Relaxed crystal structures

Ag2CdSnSe4 (Pm), relaxed in r2SCAN+rVV10:
{"group": "Pm", "cell": {"a": 7.031, "b": 4.192, "c": 7.519, "beta": 89.52}, "sites": [["Ag", "1a", 0, 0, 0], ["Ag", "1a", 0.4876, 0, 0.3704], ["Cd", "1b", 0.0337, 0.5, 0.5001], ["Sn", "1b", 0.5033, 0.5, 0.8326], ["Se", "1a", 0.1259, 0, 0.3223], ["Se", "1a", 0.6266, 0, 1.0174], ["Se", "1b", 0.1446, 0.5, 0.8355], ["Se", "1b", 0.6471, 0.5, 0.5246]]}

SnNb2SeS4 (P21/c), relaxed in r2SCAN+rVV10:
{"group": "P2_1/c", "cell": {"a": 18.01, "b": 6.627, "c": 5.822, "beta": 95.68}, "sites": [["Nb", "4e", 0.332, 0.1248, 0.2017], ["Nb", "4e", 0.3319, 0.6235, 0.2034], ["S", "4e", 0.2448, 0.1255, 0.5077], ["S", "4e", 0.2444, 0.6267, 0.5104], ["S", "4e", 0.4182, 0.125, 0.5596], ["S", "4e", 0.4185, 0.6257, 0.5623], ["Sn", "4e", 0.0858, 0.0127, 0.2949], ["Se", "4e", 0.0653, 0.0773, 0.7666]]}

SnTa2SeS4 (P21/c), relaxed in r2SCAN+rVV10:
{"group": "P2_1/c", "cell": {"a": 18.146, "b": 6.592, "c": 5.8, "beta": 95.28}, "sites": [["Ta", "4e", 0.3319, 0.1253, 0.204], ["Ta", "4e", 0.3318, 0.623, 0.2058], ["S", "4e", 0.2454, 0.1253, 0.512], ["S", "4e", 0.2453, 0.6266, 0.5146], ["S", "4e", 0.4175, 0.1246, 0.5606], ["S", "4e", 0.4176, 0.6257, 0.5634], ["Sn", "4e", 0.0838, 0.0107, 0.2851], ["Se", "4e", 0.0658, 0.0746, 0.7661]]}

PbSnTa2S4 (P3m1), relaxed in r2SCAN+rVV10:
{"group": "P3m1", "cell": {"a": 3.337, "c": 17.639}, "sites": [["S", "1b", "1/3", "2/3", 0.0842], ["Ta", "1a", 0, 0, 0.171], ["S", "1b", "1/3", "2/3", 0.2589], ["Sn", "1b", "1/3", "2/3", 0.4098], ["Pb", "1c", "2/3", "1/3", 0.5845], ["S", "1c", "2/3", "1/3", 0.7441], ["Ta", "1a", 0, 0, 0.8318], ["S", "1c", "2/3", "1/3", 0.9188]]}

LiTa2S4 (P-3m1), no spin, relaxed in r2SCAN+rVV10:
{"group": "P-3m1", "cell": {"a": 3.339, "c": 12.443}, "sites": [["Li", "1a", 0, 0, 0], ["Ta", "2c", 0, 0, 0.2598], ["S", "2d", "1/3", "2/3", 0.1322], ["S", "2d", "1/3", "2/3", 0.3817]]}

PbSnTa2S4 (R3m), relaxed in r2SCAN+rVV10:
{"group": "R3m", "cell": {"a": 3.324, "c": 53.73}, "sites": [["S", "3a", 0, 0, 0.0273], ["Ta", "3a", 0, 0, 0.7225], ["S", "3a", 0, 0, 0.0848], ["Sn", "3a", 0, 0, 0.1345], ["Pb", "3a", 0, 0, 0.195], ["S", "3a", 0, 0, 0.2486], ["Ta", "3a", 0, 0, 0.6108], ["S", "3a", 0, 0, 0.3061]]}

PbSnTa2S4 (Cm), no spin, relaxed in r2SCAN+rVV10:
{"group": "Cm", "cell": {"a": 5.763, "b": 3.325, "c": 17.94, "beta": 84.76}, "sites": [["S", "2a", 0.0139, 0, 0.0834], ["Ta", "2a", 0.3229, 0, 0.1692], ["S", "2a", -0.0354, 0, 0.2563], ["Sn", "2a", -0.0555, 0, 0.4062], ["Pb", "2a", 0.7799, 0, 0.585], ["S", "2a", 0.775, 0, 0.7461], ["Ta", "2a", 0.4168, 0, 0.8328], ["S", "2a", 0.7253, 0, 0.9191]]}

PbSnNb2S4 (P-3m1), relaxed in r2SCAN+rVV10:
{"group": "P-3m1", "cell": {"a": 3.356, "c": 35.048}, "sites": [["Sn", "2d", "1/3", "2/3", 0.0421], ["S", "2d", "1/3", "2/3", 0.1174], ["Nb", "2d", "2/3", "1/3", 0.1614], ["S", "2d", "1/3", "2/3", 0.2055], ["Pb", "2d", "1/3", "2/3", 0.2895], ["S", "2d", "1/3", "2/3", 0.3713], ["Nb", "2c", 0, 0, 0.4157], ["S", "2d", "1/3", "2/3", 0.4591]]}

BiSnNb2S4 (P-3m1), relaxed in r2SCAN+rVV10:
{"group": "P-3m1", "cell": {"a": 3.369, "c": 34.665}, "sites": [["Sn", "2d", "1/3", "2/3", 0.0424], ["S", "2d", "1/3", "2/3", 0.1194], ["Nb", "2d", "2/3", "1/3", 0.1637], ["S", "2d", "1/3", "2/3", 0.208], ["Bi", "2d", "1/3", "2/3", 0.2908], ["S", "2d", "1/3", "2/3", 0.3706], ["Nb", "2c", 0, 0, 0.4152], ["S", "2d", "1/3", "2/3", 0.4589]]}

Ti2SnSeS4 (P21/c), relaxed in r2SCAN+rVV10:
{"group": "P2_1/c", "cell": {"a": 17.44, "b": 6.751, "c": 5.918, "beta": 96.15}, "sites": [["Ti", "4e", 0.335, 0.1216, 0.1932], ["Ti", "4e", 0.3344, 0.6239, 0.1962], ["S", "4e", 0.253, 0.1247, 0.502], ["S", "4e", 0.2519, 0.6252, 0.5032], ["S", "4e", 0.4157, 0.1244, 0.8884], ["S", "4e", 0.4157, 0.6244, 0.8896], ["Sn", "4e", 0.0859, 0.0169, 0.2986], ["Se", "4e", 0.0689, 0.0796, 0.7654]]}

InSnNb2S4 (P-3m1), relaxed in r2SCAN+rVV10:
{"group": "P-3m1", "cell": {"a": 3.348, "c": 33.549}, "sites": [["Sn", "2d", "1/3", "2/3", 0.0442], ["S", "2d", "1/3", "2/3", 0.1235], ["Nb", "2c", 0, 0, 0.1694], ["S", "2d", "1/3", "2/3", 0.2161], ["In", "2c", 0, 0, 0.2931], ["S", "2d", "1/3", "2/3", 0.3643], ["Nb", "2c", 0, 0, 0.4114], ["S", "2d", "1/3", "2/3", 0.457]]}

InSnNb2S4 (P-3m1), no spin, relaxed in r2SCAN+rVV10:
{"group": "P-3m1", "cell": {"a": 3.321, "c": 34.772}, "sites": [["Sn", "2d", "1/3", "2/3", 0.0443], ["S", "2d", "1/3", "2/3", 0.1208], ["Nb", "2c", 0, 0, 0.1655], ["S", "2d", "1/3", "2/3", 0.2104], ["In", "2d", "1/3", "2/3", 0.2903], ["S", "2d", "1/3", "2/3", 0.3692], ["Nb", "2c", 0, 0, 0.4142], ["S", "2d", "1/3", "2/3", 0.4585]]}

TlSnNb2S4 (P-3m1), relaxed in r2SCAN+rVV10:
{"group": "P-3m1", "cell": {"a": 3.343, "c": 35.489}, "sites": [["Sn", "2d", "1/3", "2/3", 0.0418], ["S", "2d", "1/3", "2/3", 0.1162], ["Nb", "2c", 0, 0, 0.1597], ["S", "2d", "1/3", "2/3", 0.2035], ["Tl", "2d", "1/3", "2/3", 0.2884], ["S", "2d", "1/3", "2/3", 0.3723], ["Nb", "2c", 0, 0, 0.4163], ["S", "2d", "1/3", "2/3", 0.4595]]}

TlSnNb2S4 (P-3m1), relaxed in r2SCAN+rVV10:
{"group": "P-3m1", "cell": {"a": 3.365, "c": 33.727}, "sites": [["Sn", "2d", "1/3", "2/3", 0.0437], ["S", "2d", "1/3", "2/3", 0.1227], ["Nb", "2c", 0, 0, 0.1682], ["S", "2d", "1/3", "2/3", 0.2144], ["Tl", "2c", 0, 0, 0.2919], ["S", "2d", "1/3", "2/3", 0.3655], ["Nb", "2c", 0, 0, 0.412], ["S", "2d", "1/3", "2/3", 0.4572]]}

TlSnNb2S4 (P-3m1), relaxed in PBEsol:
{"group": "P-3m1", "cell": {"a": 3.332, "c": 33.5}, "sites": [["Sn", "2d", "1/3", "2/3", 0.0423], ["S", "2d", "1/3", "2/3", 0.1228], ["Nb", "2c", 0, 0, 0.1684], ["S", "2d", "1/3", "2/3", 0.2149], ["Tl", "2c", 0, 0, 0.292], ["S", "2d", "1/3", "2/3", 0.3657], ["Nb", "2c", 0, 0, 0.4122], ["S", "2d", "1/3", "2/3", 0.4578]]}

TlSnNb2S4 (P-6m2), relaxed in r2SCAN+rVV10:
{"group": "P-6m2", "cell": {"a": 3.358, "c": 16.85}, "sites": [["Sn", "1c", "1/3", "2/3", 0], ["S", "2h", "1/3", "2/3", 0.1656], ["Nb", "2g", 0, 0, 0.2571], ["S", "2h", "1/3", "2/3", 0.3497], ["Tl", "1b", 0, 0, 0.5]]}

TlSnNb2S4 (Pmm2), relaxed in r2SCAN+rVV10:
{"group": "Pmm2", "cell": {"a": 3.336, "b": 8.853, "c": 5.772}, "sites": [["Sn", "1a", 0, 0, 0], ["Tl", "1c", 0.5, 0, 0.4996], ["Nb", "1b", 0, 0.5, 0.3308], ["Nb", "1d", 0.5, 0.5, 0.8309], ["S", "2g", 0, 0.3228, -0.003], ["S", "2h", 0.5, 0.3266, 0.4975]]}

InSnNb2S4 (P-3m1), relaxed in r2SCAN+rVV10:
{"group": "P-3m1", "cell": {"a": 3.321, "c": 34.771}, "sites": [["Sn", "2d", "1/3", "2/3", 0.0443], ["S", "2d", "1/3", "2/3", 0.1208], ["Nb", "2c", 0, 0, 0.1654], ["S", "2d", "1/3", "2/3", 0.2104], ["In", "2d", "1/3", "2/3", 0.2903], ["S", "2d", "1/3", "2/3", 0.3692], ["Nb", "2c", 0, 0, 0.4142], ["S", "2d", "1/3", "2/3", 0.4585]]}

InSnNb2S4 (Pmm2), relaxed in r2SCAN+rVV10:
{"group": "Pmm2", "cell": {"a": 3.316, "b": 8.666, "c": 5.745}, "sites": [["Sn", "1a", 0, 0, 0], ["In", "1c", 0.5, 0, 0.5012], ["Nb", "1b", 0, 0.5, 0.3404], ["Nb", "1d", 0.5, 0.5, 0.8368], ["S", "2g", 0, 0.3204, 0.0055], ["S", "2h", 0.5, 0.3195, 0.5054]]}

InSnNb2S4 (R-3m), relaxed in r2SCAN+rVV10:
{"group": "R-3m", "cell": {"a": 3.314, "c": 104.519}, "sites": [["Sn", "6c", 0, 0, 0.015], ["S", "6c", 0, 0, 0.0407], ["Nb", "6c", 0, 0, 0.3889], ["S", "6c", 0, 0, 0.0705], ["In", "6c", 0, 0, 0.0969], ["S", "6c", 0, 0, 0.1231], ["Nb", "6c", 0, 0, 0.4714], ["S", "6c", 0, 0, 0.1528]]}
